Relaxed structures from a DFT study of the etch step (*O)3GeF + HF(g) + H2O(g) → (*O)2GeF2 + *OH + H2O(g) (HF breaking the Ge-O back bond, with H2O as the proton's relay; Ge in place of the reacting Si atom) on α-cristobalite SiO2(101) with 4.9 single silanols per nm²

They can include metastable forms, forms that only their symmetry keeps from distorting, and reference structures, such as a clean host or a free molecule. Many lattices were held, and may come from another functional. Learned potentials proposed many of the starting structures, and made any amorphous part.

A slab (2 F, 1 Ge, 16 H, 63 O and 31 Si atoms), relaxed in r2SCAN+rVV10 with the first 40 atoms held:
113
Lattice="12.8567 0 0 -2.0524 12.6918 0 0 0 25" pbc="T T F"
H 7.08 2.814 6
H 3.353 5.987 6
H -0.375 9.16 6
H 8.755 12.333 6
H 1.73 0.184 6.474
H 10.859 3.357 6.474
H 7.132 6.53 6.474
H 3.405 9.703 6.474
O 5.86 1.102 7.332
O 2.133 4.275 7.332
O 11.262 7.448 7.332
O 7.535 10.621 7.332
Si 6.589 2.542 7.355
Si 2.862 5.715 7.355
Si -0.866 8.888 7.355
Si 8.264 12.061 7.355
Si 2.254 0.295 7.843
O 9.267 0.518 7.774
Si 11.383 3.467 7.843
O 5.539 3.691 7.774
Si 7.656 6.64 7.843
O 1.812 6.864 7.774
Si 3.929 9.813 7.843
O 10.941 10.037 7.774
O 0 2.816 7.898
O 9.129 5.989 7.898
O 5.402 9.162 7.898
O 1.675 12.335 7.898
Si 5.232 0.017 8.345
O 2.383 1.84 8.29
Si 1.505 3.19 8.345
O 11.512 5.013 8.29
Si 10.634 6.363 8.345
O 7.785 8.186 8.29
Si 6.907 9.536 8.345
O 4.058 11.358 8.29
O 7.806 2.577 8.414
O 4.078 5.75 8.414
O 0.351 8.923 8.414
O 9.481 12.096 8.414
Si 5.38 4.894 8.85
Si 9.104 1.718 8.855
O 10.408 2.669 8.87
O 6.678 5.853 8.861
Si 1.649 8.064 8.853
O 2.952 9.023 8.865
Si 10.779 11.237 8.852
O -0.772 12.19 8.864
O 1.54 3.871 9.805
O 10.652 7.041 9.808
O 6.931 10.153 9.83
O 5.278 0.612 9.85
O 5.215 4.296 10.337
O 1.444 7.491 10.347
O 10.562 10.669 10.345
O 8.89 1.116 10.355
H 5.467 12.014 10.691
O 0.11 2.212 11.206
Si 0.862 3.643 11.246
O 9.118 5.469 11.218
Si 9.956 6.852 11.248
Si 4.547 0.488 11.29
Si 6.251 10.04 11.291
O 1.702 11.771 11.337
O 5.376 8.695 11.426
O 5.303 11.385 11.409
O 3.542 1.742 11.503
O -0.176 4.841 11.56
O 8.979 8.095 11.574
Si 9.443 1.439 11.863
Si 5.681 4.587 11.864
Si 1.918 7.707 11.883
Si 11.067 10.9 11.869
O 10.911 0.814 12.069
O 9.567 3.032 12.083
O 5.792 6.175 12.132
O 3.381 7.077 12.113
O -0.334 10.24 12.071
O 7.144 3.969 12.16
O -1.627 12.471 12.206
Si 12.46 1.162 12.337
Si 8.695 4.371 12.338
O 2.039 9.276 12.25
O 2.007 3.685 12.387
O 11.118 6.825 12.376
Si 4.907 7.499 12.432
O 7.42 10.082 12.398
Si 1.198 10.646 12.39
O 5.627 0.64 12.477
Si 3.346 2.831 12.702
Si -0.422 5.95 12.719
Si 8.728 9.191 12.749
O 4.612 3.831 12.813
O 0.851 6.942 12.833
O 10.008 10.177 12.854
O 8.483 0.755 12.956
Ge 6.963 0.083 13.412
O -0.172 1.83 13.806
O 8.975 4.983 13.817
F 4.922 11.146 13.944
O 1.409 11.303 13.862
O 5.028 7.957 13.973
O 3.015 2.095 14.114
H 9.895 4.958 14.124
O -0.793 5.21 14.124
H 0.726 1.758 14.162
O 8.377 8.453 14.151
H -0.364 4.368 14.316
H 8.749 7.58 14.319
H 5.874 8.292 14.293
H 3.668 1.486 14.477
H 1.611 10.714 14.593
F 6.623 0.857 14.91

A slab (2 F, 1 Ge, 16 H, 63 O and 31 Si atoms), relaxed in r2SCAN+rVV10 with the first 40 atoms held:
113
Lattice="12.8567 0 0 -2.0524 12.6918 0 0 0 25" pbc="T T F"
H 7.08 2.814 6
H 3.353 5.987 6
H -0.375 9.16 6
H 8.755 12.333 6
H 1.73 0.184 6.474
H 10.859 3.357 6.474
H 7.132 6.53 6.474
H 3.405 9.703 6.474
O 5.86 1.102 7.332
O 2.133 4.275 7.332
O 11.262 7.448 7.332
O 7.535 10.621 7.332
Si 6.589 2.542 7.355
Si 2.862 5.715 7.355
Si -0.866 8.888 7.355
Si 8.264 12.061 7.355
Si 2.254 0.295 7.843
O 9.267 0.518 7.774
Si 11.383 3.467 7.843
O 5.539 3.691 7.774
Si 7.656 6.64 7.843
O 1.812 6.864 7.774
Si 3.929 9.813 7.843
O 10.941 10.037 7.774
O 0 2.816 7.898
O 9.129 5.989 7.898
O 5.402 9.162 7.898
O 1.675 12.335 7.898
Si 5.232 0.017 8.345
O 2.383 1.84 8.29
Si 1.505 3.19 8.345
O 11.512 5.013 8.29
Si 10.634 6.363 8.345
O 7.785 8.186 8.29
Si 6.907 9.536 8.345
O 4.058 11.358 8.29
O 7.806 2.577 8.414
O 4.078 5.75 8.414
O 0.351 8.923 8.414
O 9.481 12.096 8.414
Si 9.105 1.718 8.854
O 10.408 2.674 8.865
Si 5.379 4.891 8.853
O 6.679 5.849 8.864
Si 1.65 8.064 8.851
O 2.953 9.026 8.874
Si 10.781 11.239 8.85
O -0.77 12.191 8.866
O 5.24 0.636 9.84
O 1.54 3.866 9.807
O 10.646 7.01 9.823
O 6.907 10.16 9.831
O 5.2 4.291 10.342
O 1.447 7.481 10.343
O 10.587 10.661 10.345
O 8.915 1.14 10.352
O 0.125 2.178 11.201
Si 0.861 3.618 11.243
O 9.15 5.388 11.242
Si 4.537 0.463 11.277
Si 9.963 6.792 11.266
O 5.542 8.407 11.267
Si 6.228 9.879 11.27
O 1.83 11.674 11.348
O 3.43 1.623 11.516
H 4.175 10.633 11.503
O -0.183 4.807 11.567
O 8.972 8.022 11.596
O 5.069 10.993 11.575
Si 9.466 1.376 11.856
Si 5.681 4.458 11.881
Si 1.945 7.66 11.873
Si 11.083 10.877 11.871
O 10.937 0.757 12.058
O 7.158 3.844 12.115
O 3.41 7.023 12.075
O -0.303 10.235 12.081
O 9.578 2.953 12.192
O 2.093 9.234 12.247
O -1.603 12.443 12.232
Si 12.475 1.132 12.339
O 5.786 6.009 12.298
O 2.011 3.666 12.381
Si 8.692 4.296 12.357
O 11.13 6.789 12.391
Si 4.953 7.387 12.394
O 7.401 10.013 12.372
Si 1.231 10.594 12.412
O 5.608 0.705 12.459
Si 3.296 2.737 12.702
Si -0.407 5.917 12.731
Si 8.725 9.152 12.739
O 4.625 3.647 12.799
O 0.874 6.906 12.824
O 10.011 10.135 12.829
O 8.521 0.566 12.89
Ge 6.934 0.342 13.484
O -0.171 1.819 13.801
O 8.902 4.944 13.834
O 5.05 8.051 13.863
O 1.395 11.196 13.913
O 2.911 2.03 14.118
O -0.751 5.18 14.141
H 0.729 1.759 14.157
H 9.803 4.903 14.185
H 5.924 8.266 14.212
O 8.376 8.445 14.16
H -0.352 4.317 14.305
F 4.63 11.53 14.264
H 8.774 7.59 14.354
H 2.162 10.899 14.415
H 3.491 1.344 14.465
F 6.734 1.45 14.777

A slab (2 F, 1 Ge, 16 H, 63 O and 31 Si atoms), relaxed in r2SCAN+rVV10 with the first 40 atoms held:
113
Lattice="12.8567 0 0 -2.0524 12.6918 0 0 0 25" pbc="T T F"
H 7.08 2.814 6
H 3.353 5.987 6
H -0.375 9.16 6
H 8.755 12.333 6
H 1.73 0.184 6.474
H 10.859 3.357 6.474
H 7.132 6.53 6.474
H 3.405 9.703 6.474
O 5.86 1.102 7.332
O 2.133 4.275 7.332
O 11.262 7.448 7.332
O 7.535 10.621 7.332
Si 6.589 2.542 7.355
Si 2.862 5.715 7.355
Si -0.866 8.888 7.355
Si 8.264 12.061 7.355
Si 2.254 0.295 7.843
O 9.267 0.518 7.774
Si 11.383 3.467 7.843
O 5.539 3.691 7.774
Si 7.656 6.64 7.843
O 1.812 6.864 7.774
Si 3.929 9.813 7.843
O 10.941 10.037 7.774
O 0 2.816 7.898
O 9.129 5.989 7.898
O 5.402 9.162 7.898
O 1.675 12.335 7.898
Si 5.232 0.017 8.345
O 2.383 1.84 8.29
Si 1.505 3.19 8.345
O 11.512 5.013 8.29
Si 10.634 6.363 8.345
O 7.785 8.186 8.29
Si 6.907 9.536 8.345
O 4.058 11.358 8.29
O 7.806 2.577 8.414
O 4.078 5.75 8.414
O 0.351 8.923 8.414
O 9.481 12.096 8.414
Si 10.779 11.238 8.848
Si 9.106 1.719 8.853
O 10.408 2.675 8.865
Si 5.379 4.891 8.854
O 6.68 5.848 8.865
Si 1.649 8.065 8.851
O 2.954 9.023 8.873
O -0.771 12.189 8.867
O 5.248 0.628 9.843
O 1.545 3.862 9.809
O 10.654 7.011 9.822
O 6.907 10.16 9.832
O 5.2 4.295 10.345
O 1.441 7.491 10.346
O 10.565 10.657 10.337
O 8.924 1.142 10.352
O 0.157 2.156 11.207
Si 0.88 3.603 11.25
O 9.164 5.375 11.228
Si 4.552 0.443 11.281
Si 9.973 6.78 11.263
O 5.562 8.385 11.27
Si 6.235 9.864 11.27
O 1.801 11.672 11.337
O 3.455 1.612 11.521
O -0.17 4.784 11.582
O 8.975 8.001 11.6
O 5.061 10.963 11.57
H 4.195 10.556 11.698
Si 9.483 1.374 11.854
Si 5.689 4.449 11.884
Si 1.944 7.658 11.875
Si 11.078 10.852 11.859
O -0.314 10.186 12.031
O 10.954 0.753 12.051
O 7.17 3.84 12.103
O 3.411 7.022 12.06
O 9.596 2.951 12.195
O -1.591 12.414 12.232
Si 12.496 1.11 12.339
Si 8.703 4.29 12.348
O 5.783 5.996 12.32
O 2.083 9.229 12.28
O 2.034 3.655 12.385
O 11.139 6.773 12.388
Si 4.953 7.376 12.395
O 7.41 9.996 12.371
Si 1.207 10.588 12.388
O 5.622 0.644 12.469
Si 3.315 2.72 12.708
Si -0.399 5.902 12.735
Si 8.728 9.131 12.743
O 4.645 3.627 12.807
O 0.881 6.893 12.827
O 10.016 10.114 12.83
O 8.538 0.57 12.886
Ge 6.96 0.308 13.49
O -0.148 1.788 13.804
O 8.905 4.952 13.822
O 5.024 8.053 13.86
O 1.37 11.264 13.86
H 0.757 1.741 14.15
O 2.927 2.003 14.119
H 9.802 4.903 14.182
O -0.744 5.177 14.152
H 5.886 8.303 14.214
O 8.388 8.422 14.164
H -0.344 4.316 14.322
H 8.729 7.534 14.321
F 4.755 11.488 14.269
H 3.474 1.271 14.423
H 1.63 10.696 14.591
F 6.736 1.418 14.777

A slab (2 F, 1 Ge, 16 H, 63 O and 31 Si atoms), relaxed in r2SCAN+rVV10 with the first 40 atoms held:
113
Lattice="12.8567 0 0 -2.0524 12.6918 0 0 0 25" pbc="T T F"
H 7.08 2.814 6
H 3.353 5.987 6
H -0.375 9.16 6
H 8.755 12.333 6
H 1.73 0.184 6.474
H 10.859 3.357 6.474
H 7.132 6.53 6.474
H 3.405 9.703 6.474
O 5.86 1.102 7.332
O 2.133 4.275 7.332
O 11.262 7.448 7.332
O 7.535 10.621 7.332
Si 6.589 2.542 7.355
Si 2.862 5.715 7.355
Si -0.866 8.888 7.355
Si 8.264 12.061 7.355
Si 2.254 0.294 7.843
O 9.266 0.518 7.774
Si 11.383 3.467 7.843
O 5.539 3.691 7.774
Si 7.656 6.64 7.843
O 1.812 6.864 7.774
Si 3.929 9.813 7.843
O 10.942 10.037 7.774
O 0 2.816 7.898
O 9.129 5.989 7.898
O 5.402 9.162 7.898
O 1.675 12.335 7.898
Si 5.232 0.017 8.345
O 2.383 1.84 8.29
Si 1.505 3.19 8.345
O 11.512 5.013 8.29
Si 10.634 6.363 8.345
O 7.785 8.186 8.29
Si 6.907 9.536 8.345
O 4.058 11.358 8.29
O 7.806 2.577 8.414
O 4.078 5.75 8.414
O 0.351 8.923 8.414
O 9.48 12.096 8.414
Si 10.78 11.239 8.85
Si 9.105 1.718 8.853
O 10.408 2.674 8.866
Si 5.379 4.891 8.854
O 6.68 5.848 8.865
Si 1.65 8.065 8.852
O 2.954 9.025 8.875
O -0.77 12.191 8.867
O 5.252 0.64 9.838
O 1.541 3.867 9.808
O 10.646 7.008 9.824
O 6.904 10.159 9.832
O 8.915 1.138 10.349
O 5.199 4.29 10.343
O 1.447 7.49 10.347
O 10.585 10.657 10.342
O 0.141 2.171 11.205
Si 0.873 3.613 11.249
O 9.165 5.376 11.247
Si 4.553 0.452 11.273
Si 9.971 6.783 11.269
O 5.568 8.387 11.271
Si 6.238 9.867 11.275
O 1.852 11.658 11.329
O 3.435 1.6 11.516
H 4.178 10.606 11.521
O -0.17 4.798 11.584
O 8.976 8.009 11.607
O 5.071 10.967 11.597
Si 9.478 1.365 11.849
Si 5.684 4.442 11.883
Si 1.953 7.66 11.876
Si 11.093 10.868 11.864
O 10.95 0.745 12.037
O 7.166 3.833 12.105
O 3.419 7.022 12.064
O -0.291 10.227 12.06
O 9.586 2.939 12.196
O -1.589 12.433 12.226
Si 12.485 1.12 12.334
O 5.784 5.99 12.315
O 2.103 9.231 12.266
O 2.03 3.657 12.381
Si 8.699 4.282 12.358
O 11.142 6.786 12.39
Si 4.961 7.375 12.396
O 7.417 10.01 12.369
Si 1.239 10.593 12.4
O 5.62 0.691 12.459
Si 3.304 2.713 12.702
Si -0.397 5.917 12.738
Si 8.736 9.147 12.743
O 4.637 3.618 12.799
O 0.887 6.902 12.828
O 10.028 10.124 12.827
O 8.541 0.541 12.879
Ge 6.953 0.363 13.485
O -0.174 1.794 13.802
O 8.899 4.926 13.838
O 5.05 8.043 13.864
O 1.384 11.227 13.892
O 2.911 1.995 14.112
H 0.728 1.749 14.155
H 9.799 4.886 14.193
O -0.749 5.199 14.156
H 5.923 8.259 14.216
O 8.383 8.455 14.17
F 4.641 11.573 14.303
H 3.399 1.209 14.379
H -0.316 4.362 14.358
H 8.785 7.605 14.377
H 2.153 10.952 14.404
F 6.779 1.512 14.743

A slab (2 F, 1 Ge, 16 H, 63 O and 31 Si atoms), relaxed in r2SCAN+rVV10 with the first 40 atoms held:
113
Lattice="12.8567 0 0 -2.0524 12.6918 0 0 0 25" pbc="T T F"
H 7.08 2.814 6
H 3.353 5.987 6
H -0.375 9.16 6
H 8.755 12.333 6
H 1.73 0.184 6.474
H 10.859 3.357 6.474
H 7.132 6.53 6.474
H 3.405 9.703 6.474
O 5.86 1.102 7.332
O 2.133 4.275 7.332
O 11.262 7.448 7.332
O 7.535 10.621 7.332
Si 6.589 2.542 7.355
Si 2.862 5.715 7.355
Si -0.866 8.888 7.355
Si 8.264 12.061 7.355
Si 2.254 0.295 7.843
O 9.267 0.518 7.774
Si 11.383 3.467 7.843
O 5.539 3.691 7.774
Si 7.656 6.64 7.843
O 1.812 6.864 7.774
Si 3.929 9.813 7.843
O 10.941 10.037 7.774
O 0 2.816 7.898
O 9.129 5.989 7.898
O 5.402 9.162 7.898
O 1.675 12.335 7.898
Si 5.232 0.017 8.345
O 2.383 1.84 8.29
Si 1.505 3.19 8.345
O 11.512 5.013 8.29
Si 10.634 6.363 8.345
O 7.785 8.186 8.29
Si 6.907 9.536 8.345
O 4.058 11.358 8.29
O 7.806 2.577 8.414
O 4.078 5.75 8.414
O 0.351 8.923 8.414
O 9.481 12.096 8.414
Si 5.377 4.895 8.849
Si 9.105 1.717 8.863
O 10.41 2.67 8.867
O 6.682 5.846 8.867
Si 1.649 8.066 8.853
O 2.954 9.022 8.868
Si 10.781 11.239 8.852
O -0.769 12.191 8.867
O 5.224 0.662 9.822
O 1.574 3.83 9.819
O 10.696 6.995 9.826
O 6.883 10.185 9.821
O 5.178 4.317 10.346
O 1.441 7.498 10.35
O 8.901 1.178 10.383
O 10.587 10.676 10.351
O 0.194 2.1 11.222
O 9.235 5.33 11.222
Si 4.709 0.42 11.322
Si 0.949 3.53 11.269
Si 10.077 6.715 11.284
O 5.676 8.415 11.333
Si 6.384 9.872 11.322
O 2.148 11.613 11.532
O -0.103 4.695 11.624
O 3.601 1.517 11.711
O 9.081 7.91 11.673
Si -1.659 10.842 11.845
O 5.309 10.99 11.808
Si 9.493 1.381 11.888
Si 5.73 4.455 11.861
O 3.507 6.991 11.925
Si 2.014 7.611 11.86
O -0.148 10.274 11.875
O 10.949 0.706 12.004
O 7.204 3.773 11.972
H 6.511 1.529 12.157
O 6.049 0.683 12.277
O 9.655 2.951 12.259
Si 8.721 4.264 12.329
O 5.876 5.99 12.333
O 7.665 9.983 12.293
O -1.588 12.39 12.301
Si 12.488 1.073 12.351
O 2.122 3.563 12.378
O 11.253 6.685 12.392
Si 5.016 7.363 12.378
O 2.14 9.144 12.361
Si 1.332 10.545 12.46
Si 3.414 2.7 12.823
O 4.743 3.621 12.827
Si -0.287 5.825 12.77
O 1.019 6.775 12.825
Si 8.915 9.084 12.771
O 10.251 9.994 12.842
O 8.472 0.756 12.978
Ge 5.398 12.042 13.198
O -0.131 1.707 13.828
O 8.87 4.89 13.819
O 5.124 7.919 13.897
H -0.398 2.619 14.006
H 8.496 5.762 14
O 1.205 11.093 13.971
O -0.513 5.077 14.197
O 8.616 8.362 14.193
H 4.62 8.697 14.153
F 3.978 11.812 14.185
O 3.244 2.102 14.309
F 6.378 11.207 14.37
H 2.008 11.448 14.372
H 2.39 1.71 14.526
H 11.478 5.201 14.6
H 7.975 8.789 14.771
